Relaxed point defects in AlCuO2 (P63/mmc)

Each is one defect in a periodic cell, named by the atoms that it adds and removes. Nearby atoms may have rearranged, and its site needn't be the most stable one. Unless it was free, the lattice is the bulk crystal's, which may come from another functional.

One O vacancy (Al24Cu24O47, charge +2), loosely relaxed in r2SCAN:
95
Lattice="8.5348 4.9276 0 0 9.8551 0 0 0 11.2951" pbc="T T T"
Al 4.302 2.485 0.002
Al 5.698 4.937 0.025
Al 2.877 4.953 0.001
Al 1.422 7.353 0.002
Al 4.228 7.413 0.002
Al 8.531 9.845 0.024
Al 2.832 9.863 0.025
Al 5.653 9.88 0.003
Al 7.107 12.281 0.001
O 2.812 1.673 0.955
O 1.428 4.068 0.956
O 4.282 4.119 0.976
O 2.841 6.571 0.971
O 5.717 6.6 0.956
O 1.381 9.048 0.954
O 4.248 9.046 0.974
O 7.101 8.997 0.956
O 5.688 11.502 0.972
O 8.532 11.481 0.975
O 7.15 13.979 0.956
Cu 2.755 1.659 2.82
Cu 1.386 4.017 2.818
Cu 4.275 4.115 2.836
Cu 7.171 4.185 2.817
Cu 2.839 6.565 2.834
Cu 5.776 6.587 2.82
Cu 8.526 6.578 2.831
Cu 4.255 9.042 2.836
Cu 7.14 8.954 2.821
Cu 1.365 9.103 2.82
Cu 5.69 11.508 2.834
Cu 8.533 11.489 2.836
O 2.829 1.643 4.678
O 1.41 4.096 4.674
O 4.268 4.111 4.679
O 7.115 4.124 4.673
O 2.842 6.571 4.679
O 5.701 6.57 4.677
O 8.533 6.573 4.745
O 1.415 9.049 4.678
O 4.262 9.038 4.681
O 7.118 9.025 4.679
O 5.687 11.502 4.679
O 8.532 11.497 4.679
Al 4.265 2.465 5.641
Al 2.841 4.93 5.64
Al 1.422 7.394 5.64
Al 4.265 7.392 5.64
Al 5.688 9.858 5.64
Al 7.108 12.322 5.639
Al 1.415 2.462 5.67
Al 5.691 4.932 5.655
Al 8.533 4.936 5.669
Al 7.115 7.39 5.671
Al 2.841 9.858 5.654
Al 8.532 9.854 5.654
O 2.847 3.29 6.592
O 5.691 3.288 6.604
O 1.421 5.748 6.603
O 7.102 5.745 6.642
O 4.266 5.753 6.604
O 2.84 8.213 6.605
O 5.685 8.217 6.593
O 8.533 8.225 6.641
O 1.43 10.673 6.642
O 4.265 10.682 6.605
O 7.109 10.677 6.604
O 8.532 13.138 6.591
Cu 2.885 3.316 8.433
Cu 5.645 8.241 8.434
Cu 8.53 13.091 8.432
Cu 1.388 0.843 8.504
Cu 5.71 3.298 8.466
Cu 1.423 5.727 8.466
Cu 4.282 5.767 8.467
Cu 7.143 5.772 8.505
Cu 2.822 8.221 8.467
Cu 8.531 8.176 8.505
Cu 4.249 10.693 8.467
Cu 7.105 10.656 8.467
O 2.924 3.335 10.295
O 5.725 3.306 10.344
O 1.423 5.709 10.344
O 4.297 5.776 10.345
O 2.805 8.23 10.344
O 5.606 8.262 10.295
O 7.104 10.639 10.344
O 4.233 10.704 10.344
O 8.531 13.049 10.294
O 1.344 0.868 10.422
O 7.188 5.797 10.424
O 8.532 8.125 10.424
Al 1.565 2.549 11.165
Al 6.965 7.478 11.167
Al 8.534 14.619 11.165

One O vacancy (Al24Cu24O47, charge +1, atomic moments summing to 0.6 μB), relaxed in r2SCAN:
95
Lattice="8.5348 4.9276 0 0 9.8551 0 0 0 11.2951" pbc="T T T"
Al 5.692 4.933 0.02
Al 2.838 9.859 0.02
Al 8.532 9.852 0.019
O 2.839 1.66 0.959
O 1.431 4.096 0.961
O 4.274 4.114 0.967
O 2.842 6.571 0.962
O 5.691 6.587 0.96
O 1.405 9.031 0.96
O 4.257 9.041 0.966
O 7.099 9.026 0.96
O 5.688 11.501 0.962
O 8.533 11.49 0.966
O 7.127 13.961 0.961
Cu 8.529 6.575 2.691
Cu 2.782 1.65 2.825
Cu 1.392 4.045 2.824
Cu 4.269 4.111 2.831
Cu 7.15 4.165 2.825
Cu 2.841 6.569 2.828
Cu 5.748 6.58 2.825
Cu 4.261 9.039 2.832
Cu 7.131 8.982 2.826
Cu 1.386 9.084 2.825
Cu 5.688 11.504 2.829
Cu 8.532 11.495 2.831
O 2.835 1.642 4.684
O 1.412 4.103 4.683
O 4.267 4.11 4.684
O 7.111 4.118 4.683
O 2.842 6.572 4.683
O 5.694 6.57 4.685
O 8.532 6.573 4.682
O 1.419 9.044 4.685
O 4.262 9.038 4.686
O 7.115 9.032 4.685
O 5.687 11.501 4.683
O 8.532 11.498 4.684
Al 1.41 2.461 5.646
Al 4.263 2.466 5.643
Al 2.84 4.929 5.642
Al 8.532 4.943 5.646
Al 1.42 7.396 5.642
Al 4.267 7.393 5.643
Al 7.12 7.388 5.647
Al 5.688 9.857 5.643
Al 7.11 12.323 5.642
Al 5.691 4.933 5.655
Al 2.839 9.86 5.654
Al 8.532 9.854 5.654
O 1.42 0.824 6.629
O 2.842 3.287 6.597
O 5.689 3.288 6.606
O 1.421 5.75 6.606
O 4.265 5.752 6.607
O 7.111 5.751 6.63
O 2.842 8.214 6.606
O 5.689 8.215 6.598
O 8.533 8.215 6.629
O 4.265 10.68 6.607
O 7.109 10.678 6.607
O 8.532 13.143 6.596
Cu 2.861 3.3 8.446
Cu 5.669 8.226 8.447
Cu 8.531 13.12 8.445
Cu 1.388 0.843 8.502
Cu 5.701 3.297 8.467
Cu 1.418 5.735 8.466
Cu 4.277 5.758 8.467
Cu 7.143 5.773 8.503
Cu 2.83 8.222 8.466
Cu 8.53 8.175 8.502
Cu 4.252 10.686 8.467
Cu 7.11 10.665 8.467
O 2.885 3.312 10.311
O 5.709 3.3 10.337
O 1.42 5.726 10.336
O 4.286 5.764 10.337
O 2.822 8.226 10.336
O 5.646 8.239 10.312
O 4.244 10.691 10.337
O 7.11 10.654 10.337
O 8.532 13.093 10.311
O 1.361 0.858 10.413
O 7.17 5.786 10.414
O 8.532 8.145 10.414
Al 1.515 2.52 11.244
Al 7.016 7.448 11.246
Al 8.534 14.675 11.243
Al 4.288 2.477 11.293
Al 2.864 4.944 11.293
Al 1.423 7.369 11.293
Al 4.242 7.405 11.293
Al 5.667 9.872 11.293
Al 7.108 12.296 11.293

One Al vacancy (Al23Cu24O48, charge -3), relaxed in r2SCAN:
95
Lattice="8.5348 4.9276 0 0 9.8551 0 0 0 11.2951" pbc="T T T"
O 2.859 1.653 0.974
O 0 1.837 1.035
O 6.944 4.01 1.034
O 1.433 4.127 0.952
O 4.246 4.109 0.953
O 2.853 6.554 0.953
O 5.673 6.581 0.975
O 1.588 8.939 1.034
O 4.287 9.035 0.953
O 7.1 9.052 0.952
O 5.678 11.48 0.953
O 8.533 11.481 0.975
Cu 2.845 1.647 2.816
Cu 0 1.668 2.817
Cu 1.421 4.104 2.802
Cu 4.272 4.109 2.802
Cu 7.091 4.095 2.817
Cu 2.841 6.576 2.802
Cu 5.688 6.572 2.816
Cu 1.442 9.024 2.817
Cu 4.262 9.037 2.802
Cu 7.114 9.03 2.802
Cu 5.692 11.502 2.802
Cu 8.532 11.497 2.817
O 0 1.642 4.692
O 2.846 1.646 4.69
O 1.422 4.108 4.685
O 4.267 4.109 4.686
O 7.114 4.109 4.692
O -0.001 6.569 4.69
O 2.844 6.571 4.685
O 5.687 6.573 4.69
O 1.42 9.037 4.692
O 4.267 9.036 4.685
O 7.111 9.035 4.685
O 5.689 11.499 4.686
Al -0.001 0.002 5.644
Al 1.422 2.464 5.645
Al 4.266 2.465 5.645
Al 0 4.929 5.645
Al 2.844 4.929 5.645
Al 5.692 4.93 5.645
Al 1.421 7.394 5.644
Al 4.268 7.392 5.645
Al 7.113 7.391 5.645
Al 2.843 9.858 5.644
Al 5.69 9.856 5.646
Al 7.114 12.322 5.645
O 1.421 0.821 6.597
O 0 3.288 6.598
O 2.845 3.287 6.606
O 5.688 3.285 6.597
O 4.267 5.749 6.606
O 7.115 5.749 6.599
O 1.423 5.751 6.605
O 0.001 8.217 6.597
O 2.847 8.213 6.598
O 5.691 8.214 6.606
O 4.268 10.677 6.605
O 7.112 10.677 6.606
Cu 1.443 0.836 8.472
Cu 0.001 3.288 8.471
Cu 2.842 3.284 8.489
Cu 5.688 3.284 8.471
Cu 4.272 5.749 8.489
Cu 1.42 5.755 8.489
Cu 7.093 5.761 8.472
Cu 2.846 8.214 8.47
Cu 5.694 8.21 8.489
Cu 4.262 10.677 8.488
Cu 7.113 10.681 8.489
Cu 8.533 13.118 8.471
O 1.59 0.92 10.255
O -0.001 3.305 10.313
O 2.855 3.305 10.338
O 5.674 3.277 10.313
O 1.432 5.733 10.338
O 4.246 5.75 10.338
O 6.944 5.847 10.255
O 2.859 8.205 10.312
O 5.68 8.232 10.339
O 4.286 10.677 10.338
O 7.1 10.659 10.339
O 8.533 12.948 10.255
Al 1.381 2.397 11.293
Al 4.267 2.465 11.293
Al 2.844 4.929 11.293
Al 5.769 4.929 11.292
Al 7.152 7.323 11.293
Al 4.266 7.393 11.293
Al 1.382 7.462 11.292
Al 2.764 9.856 11.292
Al 5.688 9.857 11.293
Al 8.534 9.856 11.293
Al 7.151 12.389 11.292

One Al vacancy (Al23Cu24O48, charge -2, atomic moments summing to 1.1 μB), relaxed in r2SCAN:
95
Lattice="8.5348 4.9276 0 0 9.8551 0 0 0 11.2951" pbc="T T T"
O 2.858 1.652 0.975
O 0.001 1.832 1.035
O 6.95 4.013 1.034
O 1.433 4.125 0.955
O 4.248 4.108 0.955
O 2.853 6.554 0.954
O 5.675 6.579 0.975
O 1.585 8.941 1.036
O 4.287 9.036 0.954
O 7.102 9.051 0.954
O 5.679 11.481 0.955
O 8.533 11.483 0.975
Cu 2.849 1.646 2.815
Cu 0.001 1.68 2.814
Cu 1.421 4.103 2.802
Cu 4.273 4.109 2.801
Cu 7.08 4.087 2.814
Cu 0 6.565 2.816
Cu 2.842 6.575 2.802
Cu 5.685 6.574 2.815
Cu 1.449 9.019 2.817
Cu 4.263 9.036 2.802
Cu 7.114 9.03 2.801
Cu 5.693 11.501 2.802
O 0 1.642 4.687
O 2.845 1.645 4.687
O 1.422 4.108 4.682
O 4.267 4.108 4.682
O 7.113 4.109 4.686
O 2.844 6.571 4.683
O 5.688 6.573 4.686
O 1.418 9.038 4.69
O 4.267 9.037 4.683
O 7.112 9.036 4.682
O 5.689 11.499 4.683
O 8.534 11.499 4.688
Al 0 0.002 5.645
Al 1.423 2.465 5.645
Al 4.266 2.465 5.645
Al 0 4.93 5.645
Al 2.845 4.93 5.645
Al 5.691 4.931 5.645
Al 1.422 7.394 5.644
Al 4.268 7.392 5.645
Al 7.111 7.391 5.645
Al 2.844 9.857 5.644
Al 5.689 9.856 5.646
Al 7.113 12.321 5.645
O 1.421 0.822 6.603
O 0.001 3.287 6.6
O 2.845 3.287 6.609
O 5.69 3.285 6.601
O 4.267 5.749 6.607
O 7.117 5.748 6.6
O 1.423 5.75 6.608
O 0.001 8.216 6.603
O 2.846 8.214 6.601
O 5.691 8.215 6.607
O 4.268 10.678 6.609
O 7.112 10.678 6.608
Cu 1.454 0.844 8.475
Cu 0 3.293 8.472
Cu 2.841 3.283 8.489
Cu 5.684 3.284 8.472
Cu 1.42 5.756 8.489
Cu 4.27 5.75 8.488
Cu 7.086 5.766 8.472
Cu 2.848 8.212 8.471
Cu 5.691 8.212 8.488
Cu 4.26 10.677 8.489
Cu 7.112 10.682 8.489
Cu 8.533 13.105 8.475
O 1.584 0.918 10.255
O 0 3.303 10.312
O 2.854 3.304 10.337
O 5.675 3.277 10.312
O 1.431 5.734 10.337
O 4.246 5.749 10.337
O 6.947 5.845 10.254
O 2.857 8.206 10.312
O 5.679 8.232 10.337
O 4.284 10.678 10.336
O 7.1 10.66 10.337
O 8.532 12.953 10.255
Al 1.383 2.4 11.292
Al 4.267 2.465 11.293
Al 2.844 4.93 11.293
Al 5.767 4.93 11.29
Al 7.15 7.325 11.291
Al 4.265 7.393 11.293
Al 1.384 7.461 11.294
Al 2.766 9.854 11.294
Al 5.688 9.855 11.293
Al 8.534 9.856 11.293
Al 7.149 12.386 11.292

One interstitial O atom (Al24Cu24O49, charge -2), loosely relaxed in r2SCAN:
97
Lattice="8.5348 4.9276 0 0 9.8551 0 0 0 11.2951" pbc="T T T"
Al 0.001 0.001 0.643
O 2.852 1.648 0.942
O 0 1.838 0.922
O 6.943 4.01 0.922
O 1.431 4.129 0.919
O 4.243 4.103 0.92
O 2.857 6.551 0.919
O 5.681 6.575 0.943
O 1.592 8.937 0.92
O 4.291 9.033 0.919
O 7.103 9.057 0.92
O 5.675 11.479 0.92
O 8.534 11.49 0.942
O 0.004 9.855 2.506
Cu 2.831 1.641 2.808
Cu 0.004 1.909 2.849
Cu 1.403 4.09 2.797
Cu 4.291 4.092 2.797
Cu 2.84 6.593 2.797
Cu 5.696 6.565 2.809
Cu 1.657 8.899 2.846
Cu 4.245 9.028 2.797
Cu 7.136 9.021 2.797
Cu 5.693 11.525 2.797
Cu 8.529 11.511 2.808
Cu 6.885 13.828 2.848
O 2.835 1.638 4.687
O -0.001 1.683 4.747
O 1.424 4.117 4.683
O 4.258 4.103 4.683
O 7.077 4.087 4.745
O 2.851 6.562 4.683
O 5.698 6.565 4.687
O 1.457 9.014 4.745
O 4.278 9.032 4.683
O 7.11 9.044 4.682
O 5.681 11.491 4.683
O 8.533 11.509 4.688
Al 0 0 5.615
Al 4.259 2.46 5.624
Al -0.001 4.936 5.624
Al 2.844 4.927 5.623
Al 4.275 7.387 5.623
Al 5.69 9.856 5.623
Al 1.416 2.467 5.656
Al 5.691 4.922 5.657
Al 1.428 7.397 5.656
Al 7.118 7.394 5.656
Al 2.843 9.848 5.655
Al 7.106 12.324 5.656
O 1.425 0.823 6.632
O 0 3.32 6.609
O 2.841 3.286 6.595
O 5.659 3.267 6.609
O 4.268 5.743 6.595
O 1.425 5.753 6.594
O 7.11 5.751 6.634
O 0 8.209 6.633
O 2.876 8.195 6.608
O 5.694 8.214 6.595
O 4.266 10.672 6.594
O 7.109 10.68 6.594
Cu 0 3.329 8.446
Cu 5.651 3.263 8.446
Cu 1.421 5.753 8.45
Cu 2.883 8.191 8.445
Cu 4.263 10.675 8.45
Cu 7.111 10.68 8.45
Cu 1.388 0.802 8.509
Cu 2.841 3.284 8.45
Cu 4.271 5.747 8.451
Cu 7.147 5.73 8.511
Cu 5.693 8.211 8.451
Cu 0 8.252 8.509
O 0 3.336 10.276
O 2.843 3.291 10.304
O 5.646 3.26 10.276
O 1.426 5.749 10.303
O 4.265 5.745 10.304
O 2.889 8.188 10.275
O 5.692 8.217 10.304
O 4.269 10.673 10.303
O 7.107 10.676 10.303
O 1.448 0.838 10.356
O 7.088 5.764 10.359
O 8.533 13.11 10.356
Al 1.418 2.472 11.24
Al 5.685 4.921 11.241
Al 1.429 7.392 11.239
Al 7.116 7.399 11.241
Al 2.849 9.849 11.239
Al 7.104 12.319 11.24
Al 4.26 2.46 11.282
Al -0.001 4.937 11.282
Al 2.844 4.928 11.276
Al 4.274 7.388 11.283
Al 5.689 9.856 11.276

One interstitial O atom (Al24Cu24O49, charge -1, atomic moments summing to 1 μB), loosely relaxed in r2SCAN:
97
Lattice="8.5348 4.9276 0 0 9.8551 0 0 0 11.2951" pbc="T T T"
Al 8.518 4.926 0.429
O 2.852 1.649 0.948
O 0.016 1.821 0.933
O 1.431 4.131 0.93
O 4.24 4.102 0.933
O 2.857 6.557 0.93
O 5.684 6.571 0.95
O 1.564 8.964 0.936
O 4.289 9.031 0.928
O 7.106 9.053 0.934
O 5.672 11.475 0.933
O 6.938 13.852 0.928
O 8.532 11.492 0.95
O 8.428 4.928 2.5
Cu 2.851 1.645 2.81
Cu 0.039 1.871 2.834
Cu 1.414 4.097 2.8
Cu 4.246 4.098 2.799
Cu 0.005 6.557 2.811
Cu 2.843 6.602 2.801
Cu 5.67 6.583 2.811
Cu 1.608 8.962 2.842
Cu 4.234 9.027 2.8
Cu 7.121 9.033 2.801
Cu 5.68 11.482 2.799
Cu 6.881 13.808 2.825
O 2.843 1.641 4.682
O 0.011 1.678 4.729
O 1.429 4.115 4.674
O 4.267 4.104 4.67
O 0.004 6.581 4.682
O 2.854 6.567 4.678
O 5.704 6.565 4.682
O 1.456 9.024 4.735
O 4.281 9.033 4.68
O 7.117 9.039 4.673
O 5.689 11.494 4.67
O 7.083 13.939 4.723
Al 0.005 4.935 5.627
Al 2.849 4.93 5.626
Al 4.279 7.389 5.628
Al 0.005 9.856 5.626
Al 5.694 9.853 5.626
Al 4.265 12.316 5.628
Al 1.424 2.467 5.659
Al 5.697 4.924 5.657
Al 1.433 7.398 5.655
Al 7.124 7.392 5.656
Al 2.849 9.851 5.657
Al 7.114 12.322 5.658
O 1.432 0.826 6.633
O 0.005 3.315 6.606
O 2.848 3.29 6.592
O 4.273 5.744 6.592
O 7.118 5.748 6.63
O 1.429 5.753 6.593
O 0.004 8.211 6.631
O 2.876 8.199 6.608
O 5.701 8.214 6.594
O 4.274 10.675 6.593
O 7.112 10.678 6.59
O 5.669 13.126 6.603
Cu 0.002 3.324 8.449
Cu 5.656 3.265 8.446
Cu 7.114 10.678 8.45
Cu 1.39 0.802 8.51
Cu 2.844 3.286 8.45
Cu 4.274 5.748 8.451
Cu 7.158 5.724 8.516
Cu 1.423 5.758 8.452
Cu 2.879 8.195 8.45
Cu 5.7 8.207 8.452
Cu 0.002 8.259 8.513
Cu 4.266 10.675 8.451
O 0 3.33 10.286
O 2.841 3.291 10.307
O 5.648 3.26 10.283
O 4.268 5.745 10.308
O 1.423 5.759 10.309
O 2.88 8.193 10.288
O 5.698 8.209 10.309
O 4.265 10.671 10.307
O 7.107 10.675 10.307
O 1.419 0.823 10.37
O 7.124 5.739 10.389
O 8.53 13.15 10.38
Al 1.423 2.476 11.247
Al 7.097 12.307 11.246
Al 4.257 2.458 11.279
Al 0.001 4.938 11.282
Al 2.841 4.933 11.275
Al 5.675 4.918 11.252
Al 1.431 7.397 11.26
Al 4.274 7.388 11.283
Al 7.119 7.401 11.259
Al 2.848 9.849 11.253
Al 5.687 9.851 11.275

One interstitial Al atom (Al25Cu24O48, charge +3), relaxed in r2SCAN:
97
Lattice="8.5348 4.9276 0 0 9.8551 0 0 0 11.2951" pbc="T T T"
Al 1.437 2.489 0.019
Al 0.001 4.925 0.02
Al 2.846 4.926 0.022
Al 5.661 4.926 0.019
Al 1.439 7.365 0.018
Al 4.267 7.391 0.02
Al 7.098 7.417 0.02
Al 2.876 9.852 0.018
Al 5.691 9.854 0.022
Al 4.27 12.319 0.02
Al 7.098 12.293 0.019
O 0 1.696 1.042
O 1.422 4.113 0.987
O 4.263 4.1 0.988
O 7.067 4.079 1.042
O 0.001 6.601 0.973
O 2.852 6.567 0.986
O 5.717 6.554 0.974
O 1.472 9.004 1.041
O 4.274 9.028 0.986
O 7.115 9.04 0.988
O 2.818 11.48 0.972
O 5.684 11.495 0.987
Al 0.004 9.854 1.523
Cu 2.85 1.647 2.844
Cu 1.439 4.147 2.85
Cu 2.872 6.535 2.85
Cu 5.681 6.575 2.845
Cu 8.534 11.489 2.844
Cu 6.843 3.957 2.927
Cu 4.225 4.101 2.851
Cu 8.53 6.88 2.927
Cu 1.693 8.877 2.927
Cu 4.311 9.028 2.85
Cu 7.095 9.074 2.851
Cu 5.663 11.464 2.85
O 2.847 1.648 4.697
O 1.421 4.112 4.702
O 4.262 4.107 4.703
O 7.098 4.102 4.729
O 2.846 6.569 4.703
O 5.683 6.575 4.697
O 8.532 6.586 4.727
O 1.433 9.029 4.728
O 4.269 9.035 4.703
O 7.109 9.04 4.703
O 5.685 11.498 4.702
O 8.533 11.494 4.697
Al -0.001 0.002 5.664
Al 1.427 2.477 5.666
Al 4.266 2.465 5.667
Al 2.843 4.929 5.669
Al 5.674 4.93 5.667
Al 1.429 7.382 5.666
Al 4.266 7.393 5.667
Al 7.104 7.405 5.667
Al 2.857 9.857 5.666
Al 5.688 9.858 5.669
Al 8.534 9.857 5.667
Al 7.104 12.309 5.667
O 1.434 0.83 6.604
O 2.846 3.287 6.636
O 5.684 3.284 6.638
O 1.421 5.747 6.636
O 4.264 5.751 6.636
O 7.101 5.757 6.603
O 0 8.201 6.603
O 2.85 8.211 6.638
O 5.687 8.216 6.635
O 8.534 8.22 6.639
O 4.269 10.679 6.636
O 7.112 10.675 6.636
Cu 1.696 0.978 8.405
Cu 6.837 5.91 8.404
Cu 0.003 7.895 8.403
Cu 0.001 3.292 8.492
Cu 2.872 3.321 8.491
Cu 5.685 3.282 8.492
Cu 1.439 5.707 8.49
Cu 4.222 5.756 8.491
Cu 2.853 8.209 8.491
Cu 5.662 8.249 8.491
Cu 7.095 10.635 8.491
Cu 4.311 10.684 8.49
Al 8.532 4.927 9.796
O 7.065 5.776 10.29
O 0.001 8.158 10.29
O 1.468 10.701 10.29
O 0 3.253 10.359
O 2.853 3.286 10.351
O 5.719 3.301 10.359
O 1.421 5.74 10.351
O 4.262 5.753 10.352
O 2.819 8.227 10.358
O 5.683 8.214 10.352
O 4.274 10.682 10.35
O 7.115 10.667 10.351

One interstitial Al atom (Al25Cu24O48, charge +2, atomic moments summing to 0.7 μB), relaxed in r2SCAN:
97
Lattice="8.5348 4.9276 0 0 9.8551 0 0 0 11.2951" pbc="T T T"
Al 1.434 2.48 0.019
Al 0 4.927 0.02
Al 2.845 4.928 0.022
Al 5.669 4.929 0.019
Al 1.433 7.373 0.018
Al 4.267 7.391 0.02
Al 7.102 7.408 0.02
Al 2.866 9.856 0.018
Al 5.69 9.855 0.022
Al 4.268 12.318 0.02
Al 7.103 12.3 0.019
O 2.827 1.632 0.977
O 0 1.703 1.026
O 1.423 4.112 0.985
O 4.263 4.102 0.986
O 7.06 4.075 1.026
O 0 6.591 0.977
O 2.85 6.567 0.985
O 5.707 6.56 0.978
O 1.477 9.002 1.024
O 4.273 9.03 0.984
O 7.113 9.039 0.985
O 5.685 11.495 0.986
Al 0.002 9.854 1.54
Cu 2.85 1.648 2.845
Cu 1.439 4.144 2.848
Cu 4.228 4.102 2.849
Cu 2.868 6.538 2.85
Cu 5.682 6.574 2.845
Cu 4.307 9.03 2.849
Cu 7.098 9.07 2.849
Cu 5.666 11.466 2.85
Cu 8.533 11.491 2.845
Cu 6.844 3.954 2.926
Cu 8.534 6.88 2.927
Cu 1.693 8.878 2.927
O 2.854 1.65 4.697
O 1.423 4.112 4.703
O 4.262 4.108 4.704
O 7.092 4.098 4.737
O 2.846 6.567 4.705
O 5.677 6.577 4.696
O 8.533 6.593 4.738
O 1.439 9.025 4.738
O 4.27 9.035 4.704
O 7.109 9.039 4.704
O 5.686 11.495 4.705
O 8.533 11.487 4.697
Al 1.427 2.475 5.667
Al 4.265 2.465 5.667
Al -0.001 4.929 5.667
Al 2.843 4.928 5.669
Al 5.679 4.929 5.667
Al 8.533 4.929 5.663
Al 1.427 7.384 5.667
Al 4.268 7.393 5.668
Al 7.105 7.402 5.667
Al 2.854 9.856 5.667
Al 5.689 9.856 5.669
Al 7.106 12.312 5.667
O 1.439 0.832 6.591
O -0.001 3.298 6.639
O 2.846 3.289 6.635
O 5.679 3.28 6.639
O 1.423 5.747 6.633
O 4.263 5.749 6.633
O 7.095 5.76 6.593
O 0 8.194 6.592
O 2.855 8.207 6.638
O 5.688 8.217 6.634
O 4.27 10.678 6.633
O 7.11 10.675 6.633
Cu 1.694 0.979 8.403
Cu 6.84 5.907 8.404
Cu 0 7.899 8.403
Cu 0.001 3.29 8.493
Cu 2.869 3.319 8.492
Cu 5.686 3.282 8.493
Cu 1.437 5.712 8.491
Cu 4.227 5.754 8.491
Cu 2.851 8.209 8.492
Cu 5.665 8.245 8.492
Cu 7.095 10.639 8.491
Cu 4.306 10.683 8.491
Al 8.534 4.928 9.782
O 1.476 0.851 10.304
O 7.06 5.779 10.307
O 0.001 8.151 10.305
O 0.001 3.263 10.36
O 2.852 3.289 10.353
O 5.709 3.295 10.36
O 1.423 5.74 10.352
O 4.261 5.752 10.352
O 2.827 8.223 10.358
O 5.684 8.216 10.354
O 4.275 10.68 10.351
O 7.113 10.668 10.352

O in place of one Cu atom (Al24Cu23O49, charge -1), loosely relaxed in r2SCAN:
96
Lattice="8.5348 4.9276 0 0 9.8551 0 0 0 11.2951" pbc="T T T"
Al 4.258 2.466 0.001
Al 2.834 4.931 0
Al 5.679 4.93 0.002
Al 1.411 7.39 0.001
Al 4.253 7.391 0.001
Al 2.83 9.857 0.01
Al 5.676 9.858 0
Al 8.522 9.854 0.005
Al 7.098 12.317 -0.001
O 7.103 4.107 0.948
O 5.681 6.574 0.939
O 8.504 6.573 0.907
O 7.098 9.031 0.943
O 2.831 1.648 0.958
O 1.412 4.105 0.955
O 4.257 4.108 0.952
O 2.833 6.57 0.951
O 1.405 9.035 0.955
O 4.256 9.034 0.953
O 5.679 11.499 0.951
O 8.522 11.497 0.952
O 8.419 6.583 2.436
Cu 2.828 1.646 2.83
Cu 1.403 4.083 2.826
Cu 4.268 4.109 2.823
Cu 7.135 4.155 2.822
Cu 2.841 6.562 2.822
Cu 5.794 6.567 2.817
Cu 4.271 9.03 2.823
Cu 7.145 8.976 2.819
Cu 1.405 9.053 2.828
Cu 5.692 11.505 2.822
Cu 8.53 11.495 2.823
O 1.421 4.109 4.69
O 4.268 4.105 4.689
O 7.113 4.108 4.689
O 0.003 6.572 4.69
O 2.848 6.569 4.687
O 5.696 6.565 4.689
O 1.431 9.035 4.693
O 4.272 9.033 4.689
O 7.121 9.036 4.689
O 2.85 11.493 4.693
O 5.693 11.499 4.687
O 0.002 1.643 4.787
Al 0.003 0.033 5.634
Al 1.397 2.447 5.633
Al 0.002 4.927 5.646
Al 2.841 4.923 5.639
Al 5.694 4.929 5.644
Al 1.427 7.399 5.64
Al 4.28 7.385 5.634
Al 7.143 7.375 5.634
Al 2.85 9.854 5.65
Al 5.702 9.851 5.635
Al 4.264 12.315 5.641
Al 7.115 12.328 5.637
O 0.004 3.321 6.642
O 2.842 3.281 6.603
O 4.262 5.744 6.604
O 7.085 5.729 6.641
O 1.426 5.758 6.607
O 0.004 8.22 6.601
O 2.858 8.205 6.607
O 5.7 8.209 6.599
O 1.458 10.658 6.644
O 4.281 10.672 6.608
O 7.115 10.686 6.606
O 5.686 13.135 6.606
Cu 0.001 3.304 8.483
Cu 2.839 3.285 8.459
Cu 5.681 3.283 8.464
Cu 4.257 5.748 8.462
Cu 7.091 5.734 8.479
Cu 1.418 5.753 8.466
Cu 2.843 8.211 8.467
Cu 5.679 8.217 8.452
Cu 1.433 10.67 8.489
Cu 4.264 10.676 8.467
Cu 7.106 10.682 8.464
Cu 8.53 13.139 8.456
O 1.401 0.828 10.348
O 2.839 3.289 10.325
O 5.678 3.286 10.328
O 1.41 5.747 10.33
O 4.255 5.75 10.326
O 7.106 5.749 10.33
O 2.83 8.216 10.331
O 5.666 8.221 10.315
O 8.526 8.207 10.337
O 4.251 10.679 10.333
O 7.101 10.677 10.327
O 8.524 13.131 10.321
Al 1.432 2.48 11.293
Al 7.072 7.407 11.271
Al 8.519 14.755 11.286
